Relaxed surfaces of NiMoO4 (P2/c)

Miller indices refer to the conventional cell with roughly a = 4.6 Å, b = 5.7 Å, c = 4.9 Å, beta = 90.3°. A slab's termination, or an adsorbate's site, needn't be the most stable one. Unless it was free, the lattice is the bulk crystal's, which may come from another functional.

A (010) slab with H added as an adsorbate (HMo8Ni8O32, net moment 1 μB), relaxed in r2SCAN+U with the first 16 atoms held:
49
Lattice="4.8709 0 0 -0.1242 9.2056 0 0 0 24.5671" pbc="T T F"
O 4.502 1.187 6.036
O 2.723 3.433 6.039
O 4.439 5.789 6.039
O 2.66 8.036 6.036
Ni 1.207 0.009 6.456
Ni 1.145 4.612 6.457
Mo 3.613 2.309 7.073
Mo 3.55 6.915 7.073
O 2.116 1.27 7.589
O 0.24 3.347 7.588
O 2.052 5.875 7.589
O 0.175 7.951 7.588
O 4.538 1.301 8.793
O 2.689 3.317 8.795
O 4.477 5.902 8.794
O 2.628 7.918 8.793
Mo 1.175 2.313 9.263
Mo 1.116 6.906 9.263
Ni 3.583 4.609 10.123
Ni 3.515 9.2 10.088
O 1.957 1.13 10.349
O 0.343 8.098 10.343
O 0.405 3.495 10.358
O 1.893 5.727 10.356
O 4.388 1.118 11.667
O 4.33 5.751 11.715
O 2.767 8.111 11.714
O 2.849 3.534 11.776
Ni 1.213 0.015 11.947
Ni 1.147 4.62 11.974
Mo 3.611 2.249 12.78
Mo 3.526 6.906 12.806
O 2.069 1.41 13.258
O 0.251 3.34 13.283
O 2.035 5.927 13.29
O 0.174 7.981 13.256
O 2.536 8.064 14.444
O 4.363 1.362 14.51
O 4.438 5.998 14.48
O 2.798 3.449 14.77
Mo 0.982 2.509 15.026
Mo 1.037 7.11 14.999
H 3.305 2.768 15.253
Ni 3.477 0.117 15.66
Ni 3.533 4.934 15.779
O 1.978 1.28 15.972
O 0.099 8.165 16.041
O 0.171 3.647 16.106
O 1.927 6.008 16.08

A (010) slab with H added as an adsorbate (HMo8Ni8O32, net moment 1 μB), relaxed in r2SCAN+U with the first 16 atoms held:
49
Lattice="4.8709 0 0 -0.1242 9.2056 0 0 0 24.5671" pbc="T T F"
O 4.502 1.187 6.036
O 2.723 3.433 6.039
O 4.439 5.789 6.039
O 2.66 8.036 6.036
Ni 1.207 0.009 6.456
Ni 1.145 4.612 6.457
Mo 3.613 2.309 7.073
Mo 3.55 6.915 7.073
O 2.116 1.27 7.589
O 0.24 3.347 7.588
O 2.052 5.875 7.589
O 0.175 7.951 7.588
O 4.538 1.301 8.793
O 2.689 3.317 8.795
O 4.477 5.902 8.794
O 2.628 7.918 8.793
Mo 1.178 2.308 9.262
Mo 1.116 6.909 9.263
Ni 3.585 4.621 10.105
Ni 3.52 9.201 10.103
O 1.889 5.724 10.35
O 0.345 8.098 10.348
O 1.958 1.128 10.354
O 0.399 3.487 10.355
O 4.389 1.094 11.728
O 2.84 3.519 11.727
O 4.331 5.729 11.71
O 2.774 8.09 11.71
Ni 1.221 0.004 11.963
Ni 1.137 4.612 11.964
Mo 3.615 2.308 12.769
Mo 3.555 6.913 12.809
O 2.083 1.36 13.269
O 0.271 3.256 13.27
O 2.051 5.875 13.269
O 0.191 7.935 13.269
O 4.511 5.864 14.445
O 2.609 7.935 14.448
O 4.33 1.331 14.698
O 2.938 3.225 14.718
Mo 1.179 2.306 15.041
H 3.635 2.273 14.995
Mo 1.125 6.898 14.993
Ni 3.666 4.693 15.71
Ni 3.454 9.112 15.721
O 1.999 1.034 16.01
O 0.37 3.547 16.026
O 2.052 5.822 16.043
O 0.197 7.965 16.046

A (010) slab with H added as an adsorbate (HMo8Ni8O32, net moment 1 μB), relaxed in r2SCAN+U with the first 16 atoms held:
49
Lattice="4.8709 0 0 -0.1242 9.2056 0 0 0 24.5671" pbc="T T F"
O 4.502 1.187 6.036
O 2.723 3.433 6.039
O 4.439 5.789 6.039
O 2.66 8.036 6.036
Ni 1.207 0.009 6.456
Ni 1.145 4.612 6.457
Mo 3.613 2.309 7.073
Mo 3.55 6.915 7.073
O 2.116 1.27 7.589
O 0.24 3.347 7.588
O 2.052 5.875 7.589
O 0.175 7.951 7.588
O 4.538 1.301 8.793
O 2.689 3.317 8.795
O 4.477 5.902 8.794
O 2.628 7.918 8.793
Mo 1.181 2.304 9.262
Mo 1.117 6.911 9.263
Ni 3.645 0.005 10.12
Ni 3.588 4.621 10.092
O 1.889 5.723 10.346
O 1.952 1.121 10.356
O 0.4 3.485 10.351
O 0.341 8.095 10.352
O 2.839 3.497 11.671
O 4.335 5.713 11.714
O 2.774 8.075 11.712
O 4.382 1.087 11.771
Ni 1.143 4.6 11.952
Ni 1.088 9.201 11.971
Mo 3.615 2.359 12.781
Mo 3.57 6.914 12.806
O 2.112 1.284 13.283
O 0.286 3.211 13.265
O 2.051 5.852 13.255
O 0.19 7.907 13.287
O 4.548 5.783 14.443
O 2.841 3.292 14.506
O 2.647 7.848 14.472
O 4.415 1.209 14.768
Mo 1.365 2.16 15.025
Mo 1.175 6.744 14.999
H 3.912 1.883 15.265
Ni 3.728 4.52 15.659
Ni 3.55 8.921 15.764
O 0.368 3.373 15.988
O 2.11 5.688 16.038
O 2.165 0.999 16.091
O 0.283 7.845 16.076

A (010) slab with H added as an adsorbate (HMo8Ni8O32, net moment 1 μB), relaxed in r2SCAN+U with the first 16 atoms held:
49
Lattice="4.8709 0 0 -0.1242 9.2056 0 0 0 24.5671" pbc="T T F"
O 4.502 1.187 6.036
O 2.723 3.433 6.039
O 4.439 5.789 6.039
O 2.66 8.036 6.036
Ni 1.207 0.009 6.456
Ni 1.145 4.612 6.457
Mo 3.613 2.309 7.073
Mo 3.55 6.915 7.073
O 2.116 1.27 7.589
O 0.24 3.347 7.588
O 2.052 5.875 7.589
O 0.175 7.951 7.588
O 4.538 1.301 8.793
O 2.689 3.317 8.795
O 4.477 5.902 8.794
O 2.628 7.918 8.793
Mo 1.177 2.319 9.254
Mo 1.118 6.895 9.264
Ni 3.578 4.636 10.146
Ni 3.535 9.199 10.088
O 1.974 1.128 10.33
O 0.354 8.097 10.345
O 0.389 3.478 10.36
O 1.875 5.722 10.37
O 4.394 1.108 11.729
O 2.796 3.447 11.745
O 4.292 5.665 11.745
O 2.812 8.103 11.719
Ni 1.262 0.014 11.87
Ni 1.075 4.596 11.976
Mo 3.597 2.287 12.804
Mo 3.43 6.895 12.867
O 2.092 1.236 13.297
O 0.228 3.232 13.324
O 1.931 5.809 13.335
O 0.276 8.018 13.295
H -0.01 8.83 13.784
O 4.59 1.074 14.512
O 2.693 3.235 14.53
O 4.478 5.817 14.511
O 2.619 7.842 14.571
Mo 1.204 2.169 15.017
Mo 1.144 6.733 15.053
Ni 3.61 4.502 15.637
Ni 3.524 9.091 15.738
O 0.285 3.289 16.032
O 0.246 7.911 16.049
O 2.088 1.076 16.092
O 2.015 5.637 16.127

A (010) slab with H added as an adsorbate (HMo8Ni8O32, net moment 1 μB), relaxed in r2SCAN+U with the first 16 atoms held:
49
Lattice="4.8709 0 0 -0.1242 9.2056 0 0 0 24.5671" pbc="T T F"
O 4.502 1.187 6.036
O 2.723 3.433 6.039
O 4.439 5.789 6.039
O 2.66 8.036 6.036
Ni 1.207 0.009 6.456
Ni 1.145 4.612 6.457
Mo 3.613 2.309 7.073
Mo 3.55 6.915 7.073
O 2.116 1.27 7.589
O 0.24 3.347 7.588
O 2.052 5.875 7.589
O 0.175 7.951 7.588
O 4.538 1.301 8.793
O 2.689 3.317 8.795
O 4.477 5.902 8.794
O 2.628 7.918 8.793
Mo 1.178 2.311 9.264
Mo 1.117 6.906 9.261
Ni 3.645 0.014 10.099
Ni 3.585 4.601 10.118
O 1.952 1.12 10.345
O 0.335 8.094 10.344
O 0.409 3.496 10.355
O 1.894 5.727 10.354
O 4.386 1.13 11.72
O 2.854 3.503 11.731
O 4.331 5.726 11.731
O 2.771 8.096 11.705
Ni 1.189 0.003 11.936
Ni 1.161 4.607 11.964
Mo 3.558 2.268 12.834
Mo 3.55 6.923 12.795
O 2.079 1.285 13.238
O 0.285 3.34 13.286
O 2.039 5.905 13.285
O 0.193 7.919 13.264
O 4.513 1.272 14.443
O 2.772 3.307 14.5
O 4.489 5.9 14.512
O 2.631 7.942 14.468
Mo 1.047 2.493 14.923
Mo 1.127 6.912 14.979
Ni 3.675 0.02 15.574
Ni 3.547 4.632 15.622
O 1.995 5.805 16.041
O 0.301 8.107 16.028
O 2.066 1.101 16.06
O 0.258 3.52 16.092
H 1.435 0.386 16.267
